Relaxed surfaces of CaGeO3 (Pnma)

Miller indices refer to the conventional cell with roughly a = 5.3 Å, b = 7.4 Å, c = 5.3 Å. A slab's termination, or an adsorbate's site, needn't be the most stable one. Unless it was free, the lattice is the bulk crystal's, which may come from another functional.

A (001) slab with OH added as an adsorbate (8 Ca, 8 Ge, 1 H and 25 O atoms, net moment 1 μB), relaxed in r2SCAN with the first 27 atoms held:
42
Lattice="5.2854 0 0 0 7.4484 0 0 0 25.1596" pbc="T T F"
O 4.165 0.112 6.398
O 4.165 3.613 6.398
Ca 5.266 5.586 6.94
O 2.511 5.586 6.98
Ca 0.058 1.862 7.252
Ge 2.813 3.776 7.502
Ge 2.813 7.396 7.502
O 2.417 1.862 7.607
O 1.099 3.97 8.369
O 1.099 7.202 8.369
O 3.717 3.959 9.062
O 3.717 7.213 9.062
O 5.193 1.862 9.623
Ge 0.043 3.726 9.979
Ca 2.432 5.586 10.04
Ge 0.043 7.447 9.979
Ca 2.838 1.862 10.056
O 0.107 5.586 10.35
O 1.539 0.257 11.076
O 1.539 3.467 11.076
O 4.181 0.257 11.584
O 4.181 3.467 11.584
O 2.75 5.586 12.309
Ca 0.195 1.862 12.603
Ca 5.075 5.586 12.62
Ge 2.685 3.726 12.681
Ge 2.685 7.447 12.681
O 2.59 1.879 13.083
O 1.102 3.961 13.576
O 1.059 7.248 13.65
O 3.74 7.172 14.235
O 3.799 3.977 14.311
O 5.15 1.899 14.981
Ge 0.273 3.671 15.13
Ge 0.027 0.015 15.238
Ca 2.728 1.698 15.537
O 5.125 5.421 15.56
Ca 2.724 5.647 15.839
O 1.592 3.598 16.285
O 1.413 7.404 16.312
O 4.085 0.126 16.708
H 4.684 0.166 17.46

A (001) slab (8 Ca, 8 Ge and 24 O atoms), relaxed in HSE06+D4 with the first 27 atoms held:
40
Lattice="5.2854 0 0 0 7.4484 0 0 0 25.1596" pbc="T T F"
O 4.165 0.112 6.398
O 4.165 3.613 6.398
Ca 5.266 5.586 6.94
O 2.511 5.586 6.98
Ca 0.058 1.862 7.252
Ge 2.813 3.776 7.502
Ge 2.813 7.396 7.502
O 2.417 1.862 7.607
O 1.099 3.97 8.369
O 1.099 7.202 8.369
O 3.717 3.959 9.062
O 3.717 7.213 9.062
O 5.193 1.862 9.623
Ge 0.043 3.726 9.979
Ca 2.432 5.586 10.04
Ge 0.043 7.447 9.979
Ca 2.838 1.862 10.056
O 0.107 5.586 10.35
O 1.539 0.257 11.076
O 1.539 3.467 11.076
O 4.181 0.257 11.584
O 4.181 3.467 11.584
O 2.75 5.586 12.309
Ca 0.195 1.862 12.603
Ca 5.075 5.586 12.62
Ge 2.685 3.726 12.681
Ge 2.685 7.447 12.681
O 2.539 1.862 13.029
O 1.071 3.96 13.578
O 1.071 7.213 13.578
O 3.735 3.953 14.282
O 3.735 7.219 14.282
O 5.061 1.862 15.035
Ge 0.164 3.775 15.127
Ge 0.164 7.397 15.127
Ca 2.693 1.862 15.396
O 5.136 5.586 15.622
Ca 2.619 5.586 15.691
O 1.51 0.103 16.232
O 1.51 3.621 16.232

A (001) slab with OH added as an adsorbate (8 Ca, 8 Ge, 1 H and 25 O atoms, net moment 1 μB), relaxed in HSE06+D4 with the first 27 atoms held:
42
Lattice="5.2854 0 0 0 7.4484 0 0 0 25.1596" pbc="T T F"
O 4.165 0.112 6.398
O 4.165 3.613 6.398
Ca 5.266 5.586 6.94
O 2.511 5.586 6.98
Ca 0.058 1.862 7.252
Ge 2.813 3.776 7.502
Ge 2.813 7.396 7.502
O 2.417 1.862 7.607
O 1.099 3.97 8.369
O 1.099 7.202 8.369
O 3.717 3.959 9.062
O 3.717 7.213 9.062
O 5.193 1.862 9.623
Ge 0.043 3.726 9.979
Ca 2.432 5.586 10.04
Ge 0.043 7.447 9.979
Ca 2.838 1.862 10.056
O 0.107 5.586 10.35
O 1.539 0.257 11.076
O 1.539 3.467 11.076
O 4.181 0.257 11.584
O 4.181 3.467 11.584
O 2.75 5.586 12.309
Ca 0.195 1.862 12.603
Ca 5.075 5.586 12.62
Ge 2.685 3.726 12.681
Ge 2.685 7.447 12.681
O 2.582 1.879 13.088
O 1.108 3.969 13.573
O 1.054 7.243 13.636
O 3.75 7.163 14.222
O 3.817 3.993 14.287
O 5.123 1.896 14.953
Ge 0.29 3.635 15.117
Ge 0.024 0.047 15.21
Ca 2.725 1.676 15.548
O 5.036 5.328 15.572
Ca 2.698 5.635 15.801
O 1.612 3.572 16.252
O 1.403 7.386 16.262
O 4.097 0.109 16.682
H 4.696 0.142 17.432
